Relaxed structures from a DFT study of Al at the coincidence interface of Rh(111) with β-Si3N4(0001)

They can include metastable forms and reference structures, such as a clean host or a free molecule. Learned potentials proposed many of the starting structures, and made any amorphous part.

A periodic cell (AlN96Rh124Si72), relaxed in r2SCAN with the first 67 atoms held:
293
Lattice="13.4368 0 0 -6.7184 11.6366 0 0 0 22.7301" pbc="T T T"
Rh 10.272 2.327 1.402
Rh 6.217 4.758 1.366
Rh -0.51 6.887 1.366
Rh 3.595 9.337 1.402
Rh -5.709 11.634 1.366
Rh -0.433 11.614 1.402
Rh -0.466 2.345 1.535
Rh 4.921 2.306 1.535
Rh 8.904 4.659 1.485
Rh 2.261 6.991 1.535
Rh -1.768 9.264 1.485
Rh 6.298 9.356 1.485
Rh 11.728 0.051 1.618
Rh 7.529 2.377 1.618
Rh 0.896 9.215 1.618
Rh 3.647 0.031 1.661
Rh 8.957 0.002 1.681
Rh 2.267 2.318 1.717
Rh -1.8 4.586 1.661
Rh 0.871 4.637 1.717
Rh 3.578 4.687 1.717
Rh -3.114 6.835 1.651
Rh 4.869 7.025 1.661
Rh 7.474 7.039 1.651
Rh -4.362 9.404 1.651
N 11.208 1.064 20.898
N 2.041 1.397 20.892
N 6.912 1.42 20.898
N 4.489 4.951 20.892
N 0.186 5.294 20.892
N 8.804 5.269 20.897
N -2.246 8.872 20.897
N 6.876 9.138 20.897
N 2.033 9.158 20.898
Si 5.164 1.6 20.961
Si -1.199 2.488 20.961
Si 9.484 3.67 20.998
Si -1.53 5.523 21.014
Si 5.545 6.323 21.014
Si 2.751 7.554 20.961
Si 5.152 9.348 20.998
Si -1.201 10.26 20.998
Si -4.018 11.432 21.014
N -2.229 3.908 21.07
N 4.496 7.736 21.07
N -2.269 11.634 21.07
N 2.239 3.881 22.198
N 8.957 0.002 22.286
Si 10.708 0.246 22.33
Si 7.87 1.396 22.33
Si 1.521 2.25 22.301
N -0.155 2.424 22.279
N 4.697 2.535 22.279
Si 4.01 4.075 22.301
Si 1.185 5.318 22.301
N 2.175 6.682 22.279
N -4.48 7.76 22.282
Si 1.574 10 22.33
N 9.006 2.753 22.417
Si 8.342 6.039 22.371
N 6.59 6.101 22.415
N -1.86 6.539 22.415
Si -2.683 8.087 22.371
Si 7.775 9.152 22.371
N 4.597 10.22 22.417
N -0.169 10.305 22.417
N -4.733 10.638 22.415
Rh 6.281 1.541 3.69
Rh 11.615 1.559 3.686
Rh -3.106 8.525 3.748
Rh 2.246 8.565 3.698
Rh 7.605 8.577 3.748
Rh 0.88 1.54 3.763
Rh 3.624 1.561 3.825
Rh 8.951 1.573 3.795
Rh -0.474 3.847 3.829
Rh 4.946 3.887 3.765
Rh 7.599 3.895 3.808
Rh 10.294 3.866 3.806
Rh -1.785 6.201 3.794
Rh 0.877 6.235 3.758
Rh 6.248 6.209 3.792
Rh 8.924 6.193 3.75
Rh 3.555 6.252 3.823
Rh -0.455 8.531 3.811
Rh 4.906 8.557 3.793
Rh -4.478 10.885 3.79
Rh -1.773 10.874 3.804
Rh 0.88 10.862 3.797
Rh 3.589 10.867 3.799
Rh 6.277 10.871 3.81
Rh 2.236 3.894 3.88
Rh -4.485 7.77 5.881
Rh 2.22 0.802 5.95
Rh 4.947 0.802 5.984
Rh 7.614 0.801 5.951
Rh 10.299 0.777 5.956
Rh 12.968 0.796 5.97
Rh 0.871 3.117 6.014
Rh 3.586 3.096 6.01
Rh 6.27 3.103 5.987
Rh 8.959 3.127 5.993
Rh 11.636 3.088 5.993
Rh 4.916 5.426 5.956
Rh 7.598 5.44 5.965
Rh 10.29 5.446 5.966
Rh -0.432 5.452 5.955
Rh 2.248 5.464 6.016
Rh -1.787 7.765 5.97
Rh 0.903 7.78 5.986
Rh 3.553 7.787 5.986
Rh 6.265 7.777 5.959
Rh -5.825 10.106 5.967
Rh -3.137 10.093 5.963
Rh -0.465 10.099 5.996
Rh 2.215 10.092 5.958
Rh 4.93 10.089 5.976
Rh 0.865 0.024 8.127
Rh 3.548 0.044 8.094
Rh 8.943 0.019 8.131
Rh 6.257 0.064 8.148
Rh 6.264 4.649 8.142
Rh -1.754 4.684 8.099
Rh -3.184 7.022 8.134
Rh -0.432 7.015 8.141
Rh 4.907 6.967 8.097
Rh 7.642 7.023 8.124
Rh -4.488 9.28 8.128
Rh 2.223 2.345 8.17
Rh 10.326 2.323 8.16
Rh 7.642 2.391 8.198
Rh 0.897 4.687 8.167
Rh 3.583 4.668 8.173
Rh 8.985 4.686 8.181
Rh -1.829 9.348 8.177
Rh 0.851 9.334 8.248
Rh 3.544 9.318 8.15
Rh 6.253 9.286 8.183
Rh 4.94 11.607 8.169
Rh -0.433 2.339 8.266
Rh 4.908 2.365 8.275
Rh 2.225 7.004 8.308
Rh 6.316 6.231 10.178
Rh -1.834 6.28 10.19
Rh -4.528 10.82 10.172
Rh 8.988 1.591 10.343
Rh 2.226 3.902 10.3
Rh 10.468 3.863 10.289
Rh 4.749 8.414 10.302
Rh 3.54 10.857 10.278
Rh -1.857 11.04 10.291
Rh 0.835 10.982 10.324
Rh 11.64 1.426 10.363
Rh 6.364 1.686 10.379
Rh -0.555 8.591 10.43
Al 2.023 8.726 10.429
Rh 6.229 10.791 10.421
Rh 0.923 1.468 10.515
Rh 3.536 1.723 10.527
Rh -0.309 3.818 10.506
Rh 4.966 3.97 10.506
Rh 7.676 3.963 10.495
Rh 3.421 6.148 10.534
Rh 0.78 6.241 10.491
Rh 8.983 6.219 10.456
Rh 7.6 8.517 10.469
Rh -3.2 8.568 10.483
N 2.085 1.35 12.278
Si 9.318 3.65 12.324
N 4.494 4.991 12.287
N 8.612 5.232 12.27
N 0.154 5.277 12.286
Si -1.568 5.542 12.313
Si 5.606 6.336 12.317
N -2.174 8.702 12.283
N 2.104 8.968 12.335
N 6.988 9.233 12.3
Si 5.289 9.466 12.319
Si -1.135 10.079 12.318
Si -4.025 11.347 12.313
N 11.239 1.2 12.39
N 6.776 1.308 12.386
Si 5.081 1.526 12.375
Si -1.183 2.566 12.369
N 11.082 3.936 12.38
Si 2.864 7.437 12.421
N 4.609 7.814 12.407
N -2.244 11.476 12.384
N 2.245 3.859 13.588
N 2.248 11.583 13.589
Si 10.706 0.217 13.667
Si 7.886 1.341 13.672
Si 1.565 2.26 13.677
Si 3.972 4.073 13.678
Si 1.194 5.245 13.688
Si 8.235 6.136 13.703
N 8.967 7.724 13.663
Si -2.733 7.903 13.71
Si 7.954 9.148 13.719
Si 1.591 9.942 13.653
N -0.161 10.116 13.741
N 4.74 10.269 13.744
N -0.167 2.494 13.771
N 4.646 2.458 13.769
N 8.882 2.792 13.754
N -2.031 6.327 13.784
N 6.521 6.325 13.784
N 2.277 6.615 13.812
N -4.477 10.555 13.785
N -2.22 11.617 15.149
N 11.2 1.022 15.161
N 2.015 1.399 15.15
N 6.943 1.389 15.166
Si 5.202 1.594 15.185
Si -1.197 2.435 15.183
Si 9.436 3.66 15.174
N 11.192 3.848 15.153
N 4.494 4.891 15.152
N 0.224 5.289 15.159
N 8.727 5.271 15.157
Si -1.529 5.457 15.195
Si 5.515 6.324 15.195
Si 2.737 7.544 15.211
N 4.482 7.749 15.165
N -2.227 8.769 15.158
N 2.028 9.145 15.165
N 6.95 9.17 15.165
Si 5.201 9.363 15.173
Si -1.181 10.185 15.166
Si -3.971 11.434 15.193
Si 10.709 0.177 16.595
Si 7.923 1.398 16.599
Si 1.533 2.253 16.593
N -0.218 2.427 16.619
N 4.721 2.452 16.619
N 8.943 2.834 16.627
N 2.243 3.864 16.58
Si 3.994 4.055 16.595
Si 1.201 5.281 16.602
Si 8.253 6.133 16.602
N -2.004 6.327 16.632
N 6.5 6.308 16.634
N 2.229 6.709 16.64
N 8.962 7.743 16.601
Si -2.727 7.934 16.605
Si 7.923 9.163 16.61
Si 1.537 10.012 16.591
N -0.216 10.18 16.619
N 4.722 10.212 16.62
N -4.484 10.595 16.635
N 2.245 11.62 16.584
N 11.213 1.017 18.041
N 2.003 1.399 18.041
N 6.945 1.427 18.045
N 4.501 4.899 18.039
N 0.219 5.309 18.045
N 8.726 5.28 18.049
N -2.221 8.78 18.046
N 2.004 9.164 18.045
Si 5.192 1.599 18.063
Si -1.2 2.451 18.06
Si 9.452 3.678 18.073
N 11.198 3.872 18.085
Si -1.533 5.484 18.087
Si 5.527 6.33 18.085
Si 2.734 7.56 18.071
N 4.484 7.749 18.089
N 6.94 9.188 18.05
Si 5.189 9.358 18.073
Si -1.196 10.21 18.069
Si -3.987 11.433 18.086
N -2.238 11.626 18.084
Si 10.708 0.18 19.48
Si 7.926 1.42 19.482
Si 1.524 2.264 19.474
N -0.225 2.447 19.493
N 4.71 2.454 19.492
N 8.963 2.84 19.525
N 2.24 3.875 19.49
Si 3.994 4.062 19.477
Si 1.202 5.3 19.479
Si 8.259 6.141 19.49
N 6.51 6.314 19.532
N -2.007 6.354 19.531
N 2.235 6.723 19.5
N -4.478 7.755 19.512
Si -2.731 7.957 19.492
Si 7.911 9.167 19.494
Si 1.524 10.028 19.478
N -0.224 10.215 19.521
N 4.7 10.209 19.521
N -4.501 10.596 19.534
N 2.241 11.634 19.507

A periodic cell (AlN96Rh124Si72), relaxed in r2SCAN with the first 67 atoms held:
293
Lattice="13.4368 0 0 -6.7184 11.6366 0 0 0 22.7301" pbc="T T T"
Rh 10.272 2.327 1.402
Rh 6.217 4.758 1.366
Rh -0.51 6.887 1.366
Rh 3.595 9.337 1.402
Rh -5.709 11.634 1.366
Rh -0.433 11.614 1.402
Rh -0.466 2.345 1.535
Rh 4.921 2.306 1.535
Rh 8.904 4.659 1.485
Rh 2.261 6.991 1.535
Rh -1.768 9.264 1.485
Rh 6.298 9.356 1.485
Rh 11.728 0.051 1.618
Rh 7.529 2.377 1.618
Rh 0.896 9.215 1.618
Rh 3.647 0.031 1.661
Rh 8.957 0.002 1.681
Rh 2.267 2.318 1.717
Rh -1.8 4.586 1.661
Rh 0.871 4.637 1.717
Rh 3.578 4.687 1.717
Rh -3.114 6.835 1.651
Rh 4.869 7.025 1.661
Rh 7.474 7.039 1.651
Rh -4.362 9.404 1.651
N 11.208 1.064 20.898
N 2.041 1.397 20.892
N 6.912 1.42 20.898
N 4.489 4.951 20.892
N 0.186 5.294 20.892
N 8.804 5.269 20.897
N -2.246 8.872 20.897
N 6.876 9.138 20.897
N 2.033 9.158 20.898
Si 5.164 1.6 20.961
Si -1.199 2.488 20.961
Si 9.484 3.67 20.998
Si -1.53 5.523 21.014
Si 5.545 6.323 21.014
Si 2.751 7.554 20.961
Si 5.152 9.348 20.998
Si -1.201 10.26 20.998
Si -4.018 11.432 21.014
N -2.229 3.908 21.07
N 4.496 7.736 21.07
N -2.269 11.634 21.07
N 2.239 3.881 22.198
N 8.957 0.002 22.286
Si 10.708 0.246 22.33
Si 7.87 1.396 22.33
Si 1.521 2.25 22.301
N -0.155 2.424 22.279
N 4.697 2.535 22.279
Si 4.01 4.075 22.301
Si 1.185 5.318 22.301
N 2.175 6.682 22.279
N -4.48 7.76 22.282
Si 1.574 10 22.33
N 9.006 2.753 22.417
Si 8.342 6.039 22.371
N 6.59 6.101 22.415
N -1.86 6.539 22.415
Si -2.683 8.087 22.371
Si 7.775 9.152 22.371
N 4.597 10.22 22.417
N -0.169 10.305 22.417
N -4.733 10.638 22.415
Rh 6.288 1.532 3.689
Rh 11.622 1.551 3.688
Rh -3.102 8.518 3.749
Rh 2.256 8.557 3.685
Rh 0.885 1.533 3.763
Rh 3.634 1.551 3.822
Rh 8.957 1.564 3.793
Rh -0.467 3.838 3.826
Rh 4.954 3.88 3.763
Rh 7.608 3.888 3.808
Rh 10.299 3.859 3.803
Rh -1.782 6.191 3.791
Rh 0.885 6.224 3.765
Rh 3.564 6.245 3.827
Rh 6.257 6.203 3.795
Rh 8.928 6.185 3.752
Rh -0.453 8.519 3.796
Rh 4.914 8.549 3.797
Rh 7.612 8.57 3.752
Rh -4.47 10.876 3.794
Rh -1.77 10.862 3.794
Rh 0.887 10.853 3.799
Rh 3.596 10.854 3.797
Rh 6.289 10.865 3.806
Rh 2.244 3.876 3.875
Rh 10.329 0.775 5.926
Rh -4.475 7.758 5.886
Rh 0.909 7.752 5.942
Rh 2.226 0.789 5.952
Rh 4.944 0.791 5.953
Rh 7.625 0.788 5.953
Rh 12.979 0.779 5.98
Rh 0.879 3.105 6.016
Rh 3.596 3.083 6.019
Rh 6.281 3.084 5.988
Rh 8.969 3.109 5.997
Rh 11.648 3.079 5.993
Rh -0.427 5.434 5.952
Rh 2.256 5.445 6.011
Rh 4.927 5.408 5.955
Rh 7.608 5.426 5.967
Rh 10.298 5.431 5.968
Rh -1.778 7.752 5.966
Rh 3.568 7.774 5.989
Rh 6.279 7.763 5.964
Rh -5.815 10.095 5.972
Rh -3.124 10.08 5.968
Rh -0.455 10.087 5.986
Rh 2.226 10.082 5.955
Rh 4.935 10.075 5.989
Rh 0.881 0.011 8.134
Rh 3.57 0.03 8.102
Rh 6.277 0.046 8.128
Rh 8.977 0.003 8.12
Rh 6.278 4.626 8.138
Rh -1.743 4.668 8.1
Rh 4.924 6.941 8.098
Rh -3.164 7.003 8.135
Rh -0.418 6.998 8.132
Rh 7.66 7.002 8.134
Rh -4.467 9.262 8.136
Rh 2.238 2.322 8.169
Rh 10.349 2.302 8.154
Rh 7.661 2.366 8.211
Rh 3.595 4.643 8.161
Rh 0.908 4.672 8.169
Rh 8.999 4.669 8.182
Rh -1.805 9.336 8.189
Rh 0.855 9.304 8.15
Rh 3.554 9.292 8.159
Rh 6.274 9.27 8.181
Rh 4.954 11.586 8.187
Rh -0.418 2.325 8.274
Rh 4.935 2.335 8.279
Rh 2.23 6.973 8.271
Rh 6.341 6.197 10.187
Rh -1.807 6.272 10.188
Rh -4.508 10.804 10.182
Al 0.898 10.906 10.18
Rh 9.034 1.55 10.331
Rh 2.249 3.871 10.298
Rh 10.481 3.853 10.297
Rh 4.818 8.405 10.294
Rh 3.589 10.818 10.325
Rh -1.802 11 10.311
Rh 11.661 1.406 10.36
Rh 6.443 1.578 10.371
Rh 2.131 8.648 10.351
Rh 0.949 1.475 10.506
Rh 3.568 1.693 10.5
Rh -0.287 3.835 10.523
Rh 4.986 3.938 10.518
Rh 7.696 3.901 10.464
Rh 3.489 6.087 10.509
Rh 0.823 6.231 10.518
Rh 8.997 6.209 10.46
Rh 7.602 8.496 10.471
Rh -3.146 8.558 10.459
Rh -0.494 8.624 10.464
Rh 6.293 10.779 10.459
N 2.066 1.366 12.284
Si 9.303 3.689 12.332
N 4.483 4.991 12.28
N 0.134 5.275 12.279
N 8.623 5.273 12.284
Si -1.59 5.557 12.32
Si 5.585 6.345 12.313
N -2.224 8.707 12.309
N 6.955 9.277 12.286
Si 5.242 9.482 12.326
Si -4.038 11.373 12.317
N 11.213 1.214 12.386
N 6.753 1.405 12.411
Si 5.068 1.568 12.37
Si -1.204 2.58 12.368
N 11.069 3.95 12.386
Si 2.801 7.496 12.358
N 4.576 7.821 12.379
N 2.128 9.058 12.392
Si -1.2 10.07 12.361
N -2.256 11.504 12.391
N 2.224 3.878 13.589
N 2.22 11.635 13.611
Si 10.683 0.243 13.674
Si 7.863 1.391 13.685
Si 1.546 2.277 13.679
Si 3.95 4.09 13.681
Si 1.18 5.267 13.679
Si 8.214 6.16 13.711
N 8.932 7.75 13.675
Si -2.769 7.914 13.731
Si 7.926 9.179 13.713
Si 1.563 10.004 13.681
N -0.187 2.504 13.77
N 4.611 2.474 13.777
N 8.872 2.828 13.76
N -2.051 6.344 13.791
N 6.498 6.342 13.782
N 2.245 6.653 13.768
N -0.191 10.15 13.752
N 4.716 10.291 13.753
N -4.494 10.576 13.785
N 11.185 1.041 15.167
N 1.996 1.416 15.152
N 6.922 1.42 15.176
Si 5.18 1.613 15.188
Si -1.211 2.451 15.186
Si 9.426 3.684 15.18
N 11.181 3.867 15.16
N 4.473 4.911 15.153
N 0.212 5.309 15.153
N 8.711 5.293 15.162
Si -1.539 5.474 15.2
Si 5.494 6.344 15.195
Si 2.714 7.568 15.183
N 4.462 7.769 15.154
N -2.246 8.785 15.17
N 2.008 9.173 15.169
N 6.929 9.191 15.165
Si 5.181 9.382 15.177
Si -1.205 10.206 15.183
Si -3.992 11.452 15.195
N -2.241 11.635 15.16
N 8.948 0 16.591
Si 10.695 0.192 16.599
Si 7.909 1.417 16.602
Si 1.521 2.268 16.595
N -0.229 2.441 16.621
N 4.704 2.467 16.625
N 8.934 2.849 16.629
N 2.23 3.878 16.58
Si 3.979 4.07 16.597
Si 1.191 5.298 16.596
Si 8.238 6.147 16.607
N -2.014 6.34 16.638
N 6.484 6.324 16.632
N 2.217 6.727 16.621
N 8.948 7.757 16.607
Si -2.74 7.946 16.615
Si 7.909 9.177 16.608
Si 1.524 10.028 16.6
N -0.229 10.196 16.627
N 4.706 10.226 16.626
N -4.499 10.608 16.635
N 11.205 1.026 18.045
N 1.995 1.409 18.04
N 6.936 1.439 18.049
N 4.492 4.909 18.041
N 0.213 5.321 18.042
N 8.716 5.289 18.049
N 1.996 9.172 18.045
Si 5.182 1.609 18.065
Si -1.208 2.46 18.063
Si 9.445 3.688 18.075
N 11.191 3.881 18.089
Si -1.539 5.492 18.089
Si 5.517 6.34 18.086
Si 2.726 7.568 18.061
N 4.475 7.758 18.086
N -2.23 8.789 18.053
N 6.931 9.196 18.051
Si 5.18 9.367 18.074
Si -1.206 10.22 18.077
Si -3.997 11.442 18.086
N -2.247 11.635 18.088
N 8.955 0.001 19.509
Si 10.704 0.184 19.482
Si 7.923 1.424 19.482
Si 1.521 2.268 19.476
N -0.228 2.452 19.493
N 4.704 2.46 19.496
N 8.959 2.844 19.525
N 2.236 3.88 19.489
Si 3.989 4.066 19.478
Si 1.199 5.305 19.476
Si 8.255 6.145 19.493
N 6.505 6.319 19.532
N -2.011 6.358 19.535
N 2.232 6.729 19.494
N 8.954 7.759 19.515
Si -2.736 7.959 19.496
Si 7.907 9.171 19.493
Si 1.521 10.032 19.481
N -0.227 10.22 19.524
N 4.696 10.213 19.525
N -4.505 10.6 19.534

A periodic cell (N96Rh125Si72), relaxed in r2SCAN with the first 67 atoms held:
293
Lattice="13.4368 0 0 -6.7184 11.6366 0 0 0 22.7301" pbc="T T T"
Rh 10.272 2.327 1.402
Rh 6.217 4.758 1.366
Rh -0.51 6.887 1.366
Rh 3.595 9.337 1.402
Rh -5.709 11.634 1.366
Rh -0.433 11.614 1.402
Rh -0.466 2.345 1.535
Rh 4.921 2.306 1.535
Rh 8.904 4.659 1.485
Rh 2.261 6.991 1.535
Rh -1.768 9.264 1.485
Rh 6.298 9.356 1.485
Rh 11.728 0.051 1.618
Rh 7.529 2.377 1.618
Rh 0.896 9.215 1.618
Rh 3.647 0.031 1.661
Rh 8.957 0.002 1.681
Rh 2.267 2.318 1.717
Rh -1.8 4.586 1.661
Rh 0.871 4.637 1.717
Rh 3.578 4.687 1.717
Rh -3.114 6.835 1.651
Rh 4.869 7.025 1.661
Rh 7.474 7.039 1.651
Rh -4.362 9.404 1.651
N 11.208 1.064 20.898
N 2.041 1.397 20.892
N 6.912 1.42 20.898
N 4.489 4.951 20.892
N 0.186 5.294 20.892
N 8.804 5.269 20.897
N -2.246 8.872 20.897
N 6.876 9.138 20.897
N 2.033 9.158 20.898
Si 5.164 1.6 20.961
Si -1.199 2.488 20.961
Si 9.484 3.67 20.998
Si -1.53 5.523 21.014
Si 5.545 6.323 21.014
Si 2.751 7.554 20.961
Si 5.152 9.348 20.998
Si -1.201 10.26 20.998
Si -4.018 11.432 21.014
N -2.229 3.908 21.07
N 4.496 7.736 21.07
N -2.269 11.634 21.07
N 2.239 3.881 22.198
N 8.957 0.002 22.286
Si 10.708 0.246 22.33
Si 7.87 1.396 22.33
Si 1.521 2.25 22.301
N -0.155 2.424 22.279
N 4.697 2.535 22.279
Si 4.01 4.075 22.301
Si 1.185 5.318 22.301
N 2.175 6.682 22.279
N -4.48 7.76 22.282
Si 1.574 10 22.33
N 9.006 2.753 22.417
Si 8.342 6.039 22.371
N 6.59 6.101 22.415
N -1.86 6.539 22.415
Si -2.683 8.087 22.371
Si 7.775 9.152 22.371
N 4.597 10.22 22.417
N -0.169 10.305 22.417
N -4.733 10.638 22.415
Rh 6.285 1.533 3.692
Rh 11.618 1.551 3.689
Rh 8.927 6.185 3.749
Rh -3.103 8.519 3.749
Rh 2.25 8.558 3.692
Rh 7.609 8.571 3.75
Rh 0.882 1.532 3.762
Rh 3.629 1.554 3.824
Rh 8.955 1.564 3.796
Rh -0.47 3.839 3.827
Rh 4.949 3.879 3.764
Rh 7.604 3.888 3.807
Rh 10.297 3.858 3.803
Rh -1.781 6.192 3.792
Rh 0.882 6.226 3.761
Rh 3.559 6.246 3.826
Rh 6.253 6.203 3.793
Rh -0.451 8.52 3.807
Rh 4.909 8.55 3.797
Rh -4.473 10.878 3.792
Rh -1.772 10.868 3.803
Rh 0.884 10.854 3.797
Rh 3.594 10.858 3.802
Rh 6.283 10.865 3.808
Rh 2.239 3.877 3.875
Rh -4.48 7.758 5.881
Rh 2.223 0.789 5.95
Rh 4.953 0.787 5.985
Rh 7.621 0.789 5.955
Rh 10.308 0.764 5.957
Rh 12.973 0.78 5.978
Rh 0.874 3.105 6.013
Rh 3.592 3.083 6.013
Rh 6.277 3.088 5.983
Rh 8.965 3.114 5.992
Rh 11.641 3.075 5.99
Rh -0.429 5.438 5.952
Rh 2.252 5.447 6.009
Rh 4.923 5.41 5.953
Rh 7.604 5.427 5.965
Rh 10.294 5.432 5.964
Rh -1.785 7.752 5.966
Rh 0.904 7.769 5.98
Rh 3.563 7.774 5.987
Rh 6.274 7.764 5.961
Rh -5.82 10.094 5.969
Rh -3.133 10.079 5.965
Rh -0.46 10.086 5.991
Rh 2.222 10.082 5.957
Rh 4.931 10.075 5.992
Rh 0.874 0.009 8.133
Rh 3.554 0.028 8.095
Rh 8.959 0 8.135
Rh 6.274 4.629 8.136
Rh -1.752 4.667 8.099
Rh 4.919 6.944 8.096
Rh -3.176 7.004 8.133
Rh -0.431 6.996 8.133
Rh 7.652 7.006 8.127
Rh -4.479 9.263 8.133
Rh 6.274 0.043 8.156
Rh 2.228 2.323 8.166
Rh 10.338 2.306 8.158
Rh 7.652 2.37 8.194
Rh 3.59 4.645 8.16
Rh 0.901 4.666 8.162
Rh 8.993 4.672 8.18
Rh -1.825 9.331 8.18
Rh 0.838 9.317 8.192
Rh 3.545 9.288 8.156
Rh 6.266 9.269 8.18
Rh 4.946 11.584 8.191
Rh -0.428 2.322 8.271
Rh 4.923 2.343 8.272
Rh 2.227 6.967 8.269
Rh 6.337 6.202 10.182
Rh -1.823 6.267 10.184
Rh -4.515 10.806 10.181
Rh 9.007 1.557 10.328
Rh 10.474 3.842 10.295
Rh 2.242 3.875 10.295
Rh 4.811 8.404 10.296
Rh 3.566 10.813 10.328
Rh 0.868 10.898 10.325
Rh -1.844 11.021 10.294
Rh 11.64 1.406 10.363
Rh 6.402 1.621 10.365
Rh -0.513 8.576 10.443
Rh 2.114 8.605 10.363
Rh 6.266 10.781 10.441
Rh 0.934 1.467 10.511
Rh 3.551 1.703 10.513
Rh -0.295 3.826 10.514
Rh 4.981 3.946 10.51
Rh 7.686 3.917 10.463
Rh 3.467 6.097 10.517
Rh 0.808 6.21 10.505
Rh 8.99 6.21 10.456
Rh 7.597 8.501 10.473
Rh -3.153 8.56 10.471
N 2.079 1.361 12.28
Si 9.31 3.688 12.328
N 4.492 4.996 12.276
N 0.142 5.269 12.277
N 8.632 5.273 12.282
Si -1.581 5.554 12.315
Si 5.6 6.346 12.313
N -2.177 8.719 12.292
N 6.971 9.268 12.291
Si 5.262 9.485 12.326
Si -1.136 10.091 12.327
Si -4.021 11.364 12.315
N 11.236 1.21 12.39
N 6.77 1.364 12.391
Si 5.08 1.556 12.368
Si -1.19 2.578 12.368
N 11.078 3.946 12.383
Si 2.828 7.498 12.368
N 4.597 7.825 12.382
N 2.149 9.057 12.389
N -2.24 11.496 12.382
N 2.238 3.876 13.585
N 2.239 11.635 13.614
Si 10.698 0.242 13.675
Si 7.876 1.384 13.677
Si 1.559 2.275 13.677
Si 3.964 4.089 13.676
Si 1.192 5.265 13.676
Si 8.231 6.163 13.709
N 8.956 7.753 13.665
Si -2.742 7.922 13.714
Si 7.943 9.175 13.714
Si 1.579 10.006 13.675
N -0.173 2.506 13.771
N 4.632 2.474 13.77
N 8.876 2.827 13.754
N -2.036 6.346 13.783
N 6.513 6.343 13.781
N 2.257 6.651 13.77
N -0.171 10.149 13.752
N 4.732 10.291 13.752
N -4.48 10.574 13.784
N 4.485 4.909 15.149
N 0.222 5.308 15.15
N 11.198 1.042 15.168
N 2.008 1.415 15.151
N 6.934 1.417 15.168
Si 5.192 1.612 15.185
Si -1.2 2.452 15.185
Si 9.434 3.684 15.176
N 11.19 3.867 15.155
N 8.723 5.294 15.161
Si -1.53 5.475 15.194
Si 5.506 6.343 15.193
Si 2.724 7.568 15.185
N 4.472 7.767 15.153
N -2.232 8.785 15.163
N 2.022 9.174 15.168
N 6.942 9.188 15.163
Si 5.193 9.38 15.175
Si -1.191 10.205 15.175
Si -3.979 11.451 15.194
N -2.228 11.635 15.154
N 8.957 -0.001 16.591
Si 10.703 0.192 16.598
Si 7.917 1.415 16.599
Si 1.53 2.267 16.594
N -0.221 2.442 16.622
N 4.713 2.466 16.621
N 8.94 2.849 16.625
N 2.239 3.878 16.578
Si 3.988 4.07 16.594
Si 1.198 5.297 16.594
Si 8.247 6.147 16.605
N -2.006 6.34 16.633
N 6.493 6.322 16.632
N 2.224 6.727 16.621
N -4.48 7.757 16.604
Si -2.731 7.947 16.607
Si 7.918 9.176 16.608
Si 1.532 10.028 16.598
N -0.221 10.196 16.624
N 4.716 10.226 16.624
N -4.49 10.608 16.634
N 11.211 1.026 18.045
N 2.001 1.409 18.041
N 6.941 1.439 18.046
N 4.497 4.908 18.039
N 0.218 5.321 18.04
N 8.722 5.289 18.049
N -2.224 8.789 18.049
N 2.001 9.172 18.045
N 6.937 9.196 18.05
Si 5.188 1.608 18.062
Si -1.202 2.46 18.062
Si 9.449 3.687 18.073
N -2.241 3.881 18.086
Si -1.534 5.493 18.086
Si 5.522 6.339 18.085
Si 2.731 7.568 18.062
N 4.48 7.757 18.086
Si 5.185 9.367 18.073
Si -1.2 10.22 18.073
Si -3.991 11.442 18.086
N -2.242 11.635 18.086
N 8.957 0.001 19.509
Si 10.706 0.184 19.481
Si 7.925 1.424 19.481
Si 1.523 2.268 19.476
N -0.226 2.452 19.494
N 4.708 2.459 19.494
N 8.961 2.844 19.524
N 2.239 3.88 19.49
Si 3.992 4.066 19.476
Si 1.201 5.305 19.476
Si 8.257 6.145 19.492
N 6.508 6.318 19.532
N -2.008 6.358 19.532
N 2.234 6.728 19.494
N -4.48 7.759 19.514
Si -2.733 7.96 19.493
Si 7.909 9.171 19.493
Si 1.523 10.032 19.48
N -0.225 10.22 19.523
N 4.698 10.212 19.523
N -4.503 10.6 19.533
